Relaxed point defects in Zr2Y2Al4Cu7 (Cmm2)

Each is one defect in a periodic cell, named by the atoms that it adds and removes. Nearby atoms may have rearranged, and its site needn't be the most stable one. Unless it was free, the lattice is the bulk crystal's, which may come from another functional.

One interstitial He atom (Al4Cu7HeY2Zr2), relaxed in r2SCAN with the lattice free:
16
Lattice="0.0027 0 6.2754 4.5278 4.4049 6.277 -9.0555 0.0001 -12.5539" pbc="T T T"
Al -6.61 0.053 -7.779
Cu -4.56 0.053 -6.062
Zr -6.869 0.053 -4.622
Al -4.553 2.217 -4.539
Cu -4.553 0.053 -3.084
Cu -2.286 2.252 -3.061
Al -2.495 0.053 -1.504
Y -4.55 2.432 -1.363
Cu -2.287 2.259 0.198
Zr -2.241 0.053 1.647
Al -0.025 2.295 1.737
Cu -0.035 0.053 3.038
Cu 2.242 2.26 3.216
Y -0.022 2.079 4.914
He -0.024 0.053 6.06
Cu 2.24 2.253 6.475
